Relaxed surfaces of Zn5Mg6Sb2In2F2O18 (I-4)

Miller indices refer to the conventional cell with roughly a = 13.6 Å, c = 8.6 Å. A slab's termination, or an adsorbate's site, needn't be the most stable one. Unless it was free, the lattice is the bulk crystal's, which may come from another functional.

A (100) slab (8 F, 8 In, 24 Mg, 72 O, 8 Sb and 20 Zn atoms), relaxed in r2SCAN with the first 56 atoms held:
140
Lattice="8.6465 0 0 0 13.5896 0 0 0 27.5051" pbc="T T F"
O 7.441 1.991 11.332
O 3.279 8.835 11.276
Zn 4.384 12.245 11.349
Sb 5.451 2.065 11.38
Mg 5.366 8.815 11.433
O 3.445 2.107 11.459
Zn 6.519 5.503 11.508
O 7.445 8.914 11.529
O 1.201 4.169 12.035
O 0.878 10.894 12.047
O 5.367 3.916 12.114
Mg 3.281 4.073 12.135
Sb 7.519 10.815 12.09
O 5.528 10.767 12.164
F 3.238 6.081 12.716
O 7.541 12.756 12.682
In 1.08 12.971 12.688
Zn 8.586 2.806 12.81
O 3.232 12.975 12.812
Mg 0.952 6.12 12.869
O 7.586 6.147 12.926
Zn 2.127 9.441 12.863
O 5.429 1.472 13.321
F 5.408 8.233 13.441
O 1.091 1.343 13.54
In 3.243 1.466 13.536
O 1.06 8.023 13.507
Mg 7.695 8.081 13.48
O 7.462 10.132 13.965
Mg 5.418 3.405 14.134
O 3.394 3.489 14.078
Zn 6.485 0 14.154
Zn 4.323 6.795 14.154
O 3.394 10.1 14.231
Mg 5.418 10.185 14.175
O 7.462 3.458 14.344
Mg 7.695 5.509 14.829
O 1.06 5.566 14.802
In 3.243 12.123 14.773
O 1.091 12.247 14.769
F 5.408 5.356 14.868
O 5.429 12.117 14.988
Zn 2.127 4.149 15.446
O 7.586 7.442 15.383
Mg 0.952 7.47 15.44
O 3.232 0.614 15.497
Zn 8.586 10.784 15.499
In 1.08 0.619 15.621
O 7.541 0.834 15.627
F 3.238 7.508 15.593
O 5.528 2.823 16.145
Sb 7.519 2.774 16.219
Mg 3.281 9.516 16.174
O 5.367 9.673 16.195
O 0.878 2.696 16.262
O 1.201 9.421 16.274
O 3.121 4.096 7.226
O 7.706 10.826 7.274
O 7.984 3.453 7.377
Mg 1.305 3.49 7.518
Zn 7.267 12.616 7.464
Mg 0.889 10.342 7.58
O 2.927 10.276 7.592
In 7.545 5.376 7.944
Zn 2.942 5.885 7.861
O 5.44 5.524 7.957
O 5.416 12.444 7.998
Mg 3.339 12.273 8.139
F 1.223 12.194 8.161
O 1.053 5.44 8.288
O 3.259 0.599 8.535
O 7.576 7.439 8.546
Zn 4.428 3.894 8.589
F 7.418 0.667 8.666
Zn 6.367 10.769 8.749
Mg 5.141 0.653 8.78
O 3.343 7.56 8.784
In 5.545 7.375 8.868
Mg 7.663 2.704 9.249
O 5.555 2.566 9.423
O 1.087 2.877 9.44
O 5.171 9.434 9.406
Sb 3.13 9.517 9.382
O 1.133 9.565 9.418
Zn 2.182 1.256 9.937
O 3.163 11.418 10.024
O 7.735 4.673 10.057
Zn 8.639 8.047 10.11
Mg 1.067 11.613 10.094
Sb 1.088 4.752 10.168
O 3.093 4.862 10.184
O 7.574 11.551 10.231
O 5.501 0.183 10.719
O 0.919 13.527 10.683
Mg 7.559 13.587 10.732
Mg 3.241 6.82 10.8
O 1.17 6.626 10.855
O 5.271 6.887 10.886
O 7.44 4.676 16.782
Zn 6.544 8.099 16.797
O 3.463 11.476 16.839
Zn 4.388 1.324 16.893
O 3.35 4.827 16.89
Mg 5.42 4.838 16.859
Sb 5.44 11.543 16.905
O 7.421 11.635 16.885
O 5.269 6.755 17.534
O 1.181 7.018 17.536
Mg 7.583 0.001 17.611
Mg 3.226 6.811 17.581
O 5.506 13.42 17.583
O 0.941 0.119 17.665
O 7.556 2.045 18.101
O 3.153 8.779 18.13
Zn 0.042 5.472 18.198
Sb 1.134 8.923 18.244
O 3.176 2.15 18.328
O 7.713 8.927 18.275
Zn 2.156 12.285 18.397
Mg 0.976 1.996 18.468
Sb 3.131 4.076 18.652
O 0.97 10.787 18.734
Mg 7.681 10.937 18.737
O 1.231 4.007 18.794
O 5.603 10.914 18.814
O 5.154 4.03 18.852
Zn 4.675 9.269 19.203
Zn 6.081 2.341 19.308
O 3.329 5.821 19.495
F 7.344 12.745 19.456
In 5.42 6.11 19.555
Mg 5.307 12.924 19.606
O 7.475 5.915 19.699
O 3.394 12.751 19.697
Mg 3.256 0.995 20.108
O 0.999 8.359 20.128
In 7.701 7.9 20.189
F 1.491 1.617 20.314
O 5.179 1.173 20.355
O 5.641 8.083 20.376

A (100) slab (8 F, 8 In, 24 Mg, 72 O, 8 Sb and 20 Zn atoms), relaxed in r2SCAN with the first 54 atoms held:
140
Lattice="8.6465 0 0 0 13.5896 0 0 0 28.1131" pbc="T T F"
F 5.408 5.356 11.373
O 5.429 12.117 11.493
O 7.586 7.442 11.887
Mg 0.952 7.47 11.945
O 3.232 0.614 12.002
Zn 2.127 4.149 11.951
Zn 8.586 10.784 12.003
In 1.08 0.619 12.125
O 7.541 0.834 12.131
F 3.238 7.508 12.098
O 5.528 2.823 12.65
Sb 7.519 2.774 12.724
Mg 3.281 9.516 12.679
O 5.367 9.673 12.699
O 0.878 2.696 12.767
O 1.201 9.421 12.779
O 7.445 4.675 13.285
Zn 6.519 8.086 13.305
Mg 5.366 4.775 13.381
O 3.445 11.482 13.355
Sb 5.451 11.525 13.433
Zn 4.384 1.344 13.465
O 3.279 4.754 13.538
O 7.441 11.599 13.482
O 5.253 6.718 13.965
Mg 3.229 6.774 14.049
O 1.185 6.984 13.996
Mg 7.552 0.021 14.064
O 0.93 0.076 14.148
O 5.508 13.4 14.117
O 7.603 2.04 14.575
Zn 0.06 5.451 14.648
O 3.118 8.785 14.631
Mg 1.043 2.02 14.733
Sb 1.128 8.86 14.68
O 3.122 2.12 14.828
O 7.768 8.902 14.758
Zn 2.196 12.298 14.808
O 5.201 4.099 15.346
O 5.525 10.964 15.334
Sb 3.196 4.021 15.389
O 1.044 10.711 15.414
Mg 7.604 10.868 15.434
O 1.205 3.972 15.463
O 3.218 5.961 15.982
In 5.403 6.176 15.988
F 7.561 12.876 16.015
O 7.555 6.181 16.111
Zn 4.263 9.601 16.11
Zn 6.451 2.646 16.162
O 3.263 12.942 16.226
Mg 5.275 12.915 16.168
O 1.105 8.267 16.62
F 1.085 1.439 16.74
O 0.691 13.319 6.926
O 5.602 0.368 7.123
Mg 7.616 0.321 7.193
O 7.434 2.171 7.833
Sb 5.507 2.118 8.044
O 3.581 2.267 7.96
O 7.272 9.037 8.033
Mg 5.266 8.946 8.097
Zn 4.792 12.606 8.206
O 3.452 8.544 8.264
Zn 7.422 4.655 8.41
O 5.594 3.996 8.532
O 0.799 4.202 8.519
Mg 2.783 3.984 8.646
O 0.824 10.862 8.561
O 5.54 10.9 8.599
Sb 7.56 10.789 8.758
In 1.184 12.964 8.822
F 2.934 5.849 9.01
O 7.458 12.754 9.051
Zn 2.076 9.546 9.158
O 3.282 12.989 9.286
Zn 0.034 2.689 9.449
O 7.652 6.201 9.384
Mg 0.975 6.013 9.461
O 5.445 1.45 9.885
O 1.129 1.222 9.983
In 3.253 1.446 10.048
Zn 3.335 7.593 9.96
O 1.21 7.964 10.007
Mg 7.614 8.043 9.978
F 5.512 8.297 9.983
O 3.309 3.459 10.522
O 7.435 10.121 10.557
Mg 5.327 3.569 10.68
O 3.367 10.109 10.733
Mg 5.38 10.135 10.747
Zn 6.534 13.553 10.719
O 7.433 3.439 10.838
O 1.052 12.262 11.172
In 3.171 12.111 11.29
O 0.99 5.537 11.369
Mg 7.574 5.547 11.371
Mg 3.25 1.248 16.742
O 5.313 1.258 16.744
In 7.494 8.274 16.823
O 5.375 8.122 16.941
O 3.11 3.356 17.276
Mg 1.004 3.226 17.433
Zn 2.211 6.831 17.395
Mg 1.057 10.249 17.366
O 7.69 10.275 17.38
O 7.632 3.336 17.591
O 3.112 10.263 17.556
In 7.577 5.349 18.065
O 5.452 5.573 18.13
F 1.189 12.087 18.131
Mg 3.291 12.341 18.135
O 5.533 12.421 18.106
O 1.122 5.345 18.228
Zn 7.658 12.791 18.153
O 3.328 0.593 18.729
Mg 5.298 0.781 18.652
Zn 4.357 4.105 18.664
O 7.606 7.396 18.827
Zn 6.4 10.839 18.955
F 7.258 0.946 19.103
O 3.135 7.63 19.062
In 5.507 7.42 19.291
Sb 3.237 9.595 19.355
Mg 7.106 2.811 19.467
O 1.217 9.485 19.514
O 5.122 2.592 19.594
O 1.271 2.798 19.581
O 5.147 9.522 19.552
Zn 3.098 2.14 19.703
O 7.776 11.84 19.849
Zn 0.469 7.779 19.907
Mg 0.943 11.439 20.016
Sb 1.183 4.677 20.069
O 2.949 11.348 20.081
O 7.904 4.528 20.153
O 3.111 4.624 20.28
Mg 3.293 6.474 20.92
O 1.279 6.427 20.99
O 5.014 7.065 21.187

A (101) slab (8 F, 8 In, 24 Mg, 72 O, 8 Sb and 20 Zn atoms), relaxed in r2SCAN with the first 61 atoms held:
140
Lattice="10.537 0 0 1.7738 10.3867 0 0 0 28.9446" pbc="T T F"
O 2.593 4.961 11.428
O 8.96 10.164 11.53
O 7.951 4.952 11.623
O 3.487 10.225 11.579
Zn 7.011 9.587 11.703
Mg 10.587 8.905 11.936
Zn 3.548 8.422 12.134
O 0.964 2.421 12.274
O 1.662 7.623 12.253
O 7.012 7.672 12.282
Mg 2.648 1.351 12.525
O 6.136 2.42 12.491
Mg 7.908 1.342 12.716
In 8.831 6.641 12.73
O 10.666 5.472 12.904
F 9.594 0.138 12.992
O 5.341 5.31 13.038
O 4.341 0.227 13.183
Zn 3.454 4.673 13.224
In 7.145 4.11 13.436
Zn 10.564 3.485 13.52
O 9.847 8.208 13.689
O 3.562 2.757 13.823
O 8.738 2.807 13.854
O 4.336 8.224 13.936
Sb 5.235 1.715 14.142
In 6.052 7.025 14.1
Mg 11.431 7.001 14.098
F 1.833 0.613 14.536
O 6.937 0.729 14.465
O 7.865 5.832 14.48
O 2.557 5.851 14.628
Zn 0 0 14.68
Mg 5.259 9.766 14.884
Zn 8.871 9.174 15.112
O 6.114 3.232 15.165
F 1.796 8.523 15.212
O 0.969 3.487 15.344
O 6.895 8.575 15.386
Mg 2.622 2.239 15.576
Mg 7.889 2.201 15.592
Mg 3.524 7.428 15.614
O 4.34 1.057 15.795
O 10.704 6.257 15.904
F 9.624 1.112 15.978
O 5.29 6.389 16.06
Zn 8.807 5.672 16.237
Sb 1.724 5.084 16.267
Zn 5.269 4.445 16.503
O 3.348 3.916 16.604
O 4.517 8.935 16.656
O 8.765 3.702 16.765
O 9.762 9.084 16.773
Mg 10.562 2.663 17.02
Sb 6.15 7.891 17.12
O 1.701 1.535 17.238
O 2.516 6.647 17.226
Mg 11.322 7.87 17.162
O 7.22 1.567 17.429
O 7.777 6.809 17.535
Zn 5.349 0.842 17.555
F 6.643 3.857 6.909
O 10.331 3.492 7.112
Mg 8.41 3.224 7.31
O 6.241 8.849 7.403
F 3.817 1.277 8.021
Zn 10.637 1.946 8.077
O 4.606 6.408 8.052
O 8.718 1.42 8.162
Mg 10.988 4.917 8.235
Mg 6.284 5.269 8.179
O 9.189 5.832 8.276
Mg 7.089 10.29 8.368
F 2.475 4.189 8.662
O 8.297 4.712 8.718
O 3.628 9.204 8.723
O 8.897 9.375 8.739
Sb 5.25 8.089 8.801
Zn 4.041 2.938 8.851
Zn 8.708 7.525 9.21
O 6.226 1.453 9.374
O 1.653 6.678 9.403
O 6.847 6.89 9.361
Zn 1.994 8.612 9.366
O 1.098 1.649 9.561
Mg 3.508 5.73 9.557
Sb 7.915 0.494 9.691
O 5.201 4.317 9.731
Mg 2.604 0.393 9.793
O 6.024 9.602 10.009
O 10.777 4.495 10.213
O 11.335 9.824 10.261
Zn 8.947 3.797 10.403
Mg 1.759 3.208 10.62
O 4.402 7.24 10.647
O 3.478 2.122 10.726
Zn 5.4 2.5 10.757
O 8.74 1.922 10.931
O 9.875 7.231 10.931
Mg 10.648 0.968 11.148
In 6.083 6.006 11.09
Sb 11.499 6.075 11.164
Zn 3.374 10.069 17.701
Mg 8.725 0.184 17.821
O 0.991 4.267 17.961
O 6.961 9.372 18.187
O 1.67 9.509 18.177
O 6.232 4.221 18.28
In 2.73 2.977 18.443
Sb 7.905 3.121 18.455
Mg 8.883 8.315 18.486
O 9.555 1.952 18.641
O 5.394 7.22 18.861
O 10.537 7.22 18.875
Zn 3.467 6.582 18.996
O 4.502 1.992 19.07
O 8.686 4.709 19.301
Zn 10.533 5.408 19.324
Mg 7.041 5.966 19.295
O 9.788 9.813 19.536
O 3.364 4.695 19.708
Zn 10.665 1.089 19.933
Mg 11.416 8.68 19.858
Mg 6.328 8.844 20.044
F 7.811 7.605 20.13
O 1.771 2.092 20.228
O 7.329 2.525 20.308
In 5.279 3.78 20.364
O 4.509 9.657 20.39
Zn 6.908 0.578 20.454
O 2.526 7.527 20.457
In 3.651 1.152 20.883
O 6.65 5.1 21.093
Mg 8.448 4.264 21.168
O 10.621 4.554 21.202
O 1.742 10.037 21.17
O 7.062 10.35 21.16
In 2.02 3.969 21.253
Sb 3.228 8.866 21.662
O 3.817 3.031 21.859

A (110) slab (8 F, 8 In, 24 Mg, 72 O, 8 Sb and 20 Zn atoms), relaxed in r2SCAN with the first 77 atoms held:
140
Lattice="8.6465 0 0 4.3232 9.6093 0 0 0 33.5007" pbc="T T F"
O 7.462 2.494 11.621
O 9.576 7.218 11.679
O 3.394 2.283 11.787
Mg 5.418 2.383 11.807
Mg 7.552 7.198 11.778
O 5.508 7.384 11.889
Zn 10.842 8.651 12.18
O 7.541 5.256 12.57
Mg 3.281 0.496 12.748
In 9.727 5.404 12.726
O 1.201 0.358 12.751
O 3.232 5.32 12.816
O 5.367 0.593 12.874
Zn 8.586 1.87 13.167
In 3.243 3.33 13.601
O 7.441 8.208 13.612
O 5.429 3.174 13.748
O 9.738 3.421 13.685
Sb 5.451 8.226 13.699
O 12.092 8.201 13.784
Zn 6.485 4.805 14.2
O 3.445 1.408 14.616
Sb 5.451 1.383 14.702
O 9.738 6.188 14.715
O 5.429 6.435 14.652
O 7.441 1.401 14.789
In 3.243 6.279 14.799
Zn 8.586 7.739 15.234
O 5.367 9.017 15.527
O 3.232 4.29 15.584
O 9.848 9.251 15.649
In 9.727 4.205 15.675
Mg 11.927 9.113 15.652
O 7.541 4.353 15.831
Zn 2.196 0.958 16.221
O 5.508 2.225 16.511
Mg 7.552 2.412 16.622
Mg 5.418 7.227 16.593
O 3.394 7.326 16.613
O 9.576 2.391 16.721
O 7.462 7.116 16.779
Zn 4.384 3.771 17.135
F 7.561 0.513 17.483
Mg 5.275 0.432 17.618
O 9.525 5.221 17.597
Sb 7.519 5.306 17.622
O 5.528 5.393 17.604
O 3.263 0.411 17.678
Zn 10.774 6.825 18.047
O 7.603 3.478 18.412
Mg 9.689 3.352 18.509
F 5.408 8.087 18.492
O 3.122 3.356 18.647
Mg 7.695 8.223 18.573
O 9.707 8.283 18.594
Zn 0 0 19.005
O 5.383 1.326 19.416
Mg 3.372 1.386 19.437
O 7.445 6.254 19.363
F 1.085 1.522 19.517
Mg 5.366 6.257 19.501
O 3.279 6.131 19.597
Zn 6.451 2.784 19.963
O 7.586 9.199 20.331
O 9.852 4.216 20.406
Sb 3.196 4.303 20.388
O 5.201 4.389 20.413
Mg 9.598 9.177 20.391
F 11.885 9.097 20.527
Zn 8.707 5.838 20.875
O 3.138 2.494 21.23
O 5.253 7.218 21.288
O 7.717 2.283 21.396
Mg 1.095 2.383 21.416
Mg 11.875 7.198 21.387
O 9.831 7.384 21.499
Zn 6.519 8.651 21.789
O 3.206 6.987 7.185
F 3.056 0.452 7.783
Mg 1.105 0.374 8.014
O 7.839 0.509 7.965
O 5.223 5.154 7.961
O 9.918 5.094 8.07
Sb 3.239 5.366 8.099
Zn 9.237 3.404 8.476
Zn 6.095 6.622 8.746
Mg 11.889 8.332 8.687
O 3.382 3.5 8.752
Mg 5.355 3.441 8.889
F 9.701 8.157 8.958
O 5.448 8.317 9.023
O 7.357 3.364 9.08
Zn 4.19 0.008 9.198
O 1.052 1.755 9.476
Mg 7.612 1.369 9.691
F 5.35 1.554 9.769
O 3.115 6.27 9.842
Mg 9.668 6.338 9.799
O 7.56 6.128 9.994
Zn 2.34 2.888 10.344
O 11.903 9.252 10.689
O 5.502 4.231 10.843
Sb 7.49 4.3 10.817
O 9.496 4.402 10.795
Mg 5.199 9.098 10.808
F 7.51 9.149 10.897
Zn 4.349 5.849 11.292
O 3.237 5.259 22.175
Mg 7.604 0.536 22.33
In 5.444 5.361 22.329
O 5.518 0.353 22.371
O 7.589 5.351 22.447
O 1.03 0.585 22.531
Zn 4.237 1.882 22.767
O 11.758 8.239 23.117
O 5.403 3.393 23.304
In 7.586 3.362 23.253
Sb 9.771 8.214 23.281
O 9.753 3.16 23.371
O 7.799 8.163 23.413
Zn 2.248 4.739 23.861
O 7.734 1.387 24.232
Zn 4.591 7.891 24.237
O 5.431 6.21 24.305
O 9.867 6.459 24.308
O 3.172 1.35 24.382
Sb 1.13 1.379 24.419
In 7.592 6.24 24.537
O 9.862 9.043 25.142
O 7.35 4.294 25.179
Mg 7.563 9.084 25.238
O 5.567 9.165 25.152
In 5.281 4.244 25.332
Zn 6.205 1.275 25.396
O 3.243 4.505 25.494
O 1.285 2.152 26.137
Mg 3.127 2.633 26.053
Mg 9.77 7.313 26.086
O 7.911 7.411 26.236
O 5.068 2.389 26.337
